Relaxed crystal structures

Fe14CoSi (Cmmm), relaxed in r2SCAN:
{"group": "Cmmm", "cell": {"a": 5.749, "b": 8.035, "c": 8.026}, "sites": [["Fe", "2a", 0, 0, 0], ["Fe", "2b", 0.5, 0, 0], ["Fe", "4e", 0.25, 0.25, 0], ["Fe", "4f", 0.25, 0.25, 0.5], ["Fe", "8n", 0, 0.246, 0.2527], ["Fe", "8o", 0.2543, 0, 0.2509], ["Co", "2c", 0.5, 0, 0.5], ["Si", "2d", 0, 0, 0.5]]}

Fe14CoGe (Cmmm), relaxed in r2SCAN:
{"group": "Cmmm", "cell": {"a": 5.793, "b": 8.069, "c": 8.069}, "sites": [["Fe", "2a", 0, 0, 0], ["Fe", "2b", 0.5, 0, 0], ["Fe", "4e", 0.25, 0.25, 0], ["Fe", "4f", 0.25, 0.25, 0.5], ["Fe", "8n", 0, 0.247, 0.2508], ["Fe", "8o", 0.2568, 0, 0.2483], ["Co", "2c", 0.5, 0, 0.5], ["Ge", "2d", 0, 0, 0.5]]}

Fe13Co3 (Pm-3m), relaxed in r2SCAN:
{"group": "Pm-3m", "cell": {"a": 5.683}, "sites": [["Fe", "1a", 0, 0, 0], ["Fe", "1b", 0.5, 0.5, 0.5], ["Fe", "3d", 0.5, 0, 0], ["Fe", "8g", 0.2519, 0.2519, 0.2519], ["Co", "3c", 0, 0.5, 0.5]]}

Fe8Co2Ga (C2/m), relaxed in r2SCAN:
{"group": "C2/m", "cell": {"a": 13.469, "b": 4.056, "c": 4.732, "beta": 90.08}, "sites": [["Ga", "2a", 0, 0, 0], ["Fe", "4i", 0.0928, 0, 0.4603], ["Fe", "4i", 0.1844, 0, 0.9127], ["Fe", "4i", 0.273, 0, 0.3692], ["Co", "4i", 0.3648, 0, 0.8203], ["Fe", "4i", 0.4536, 0, 0.2764]]}
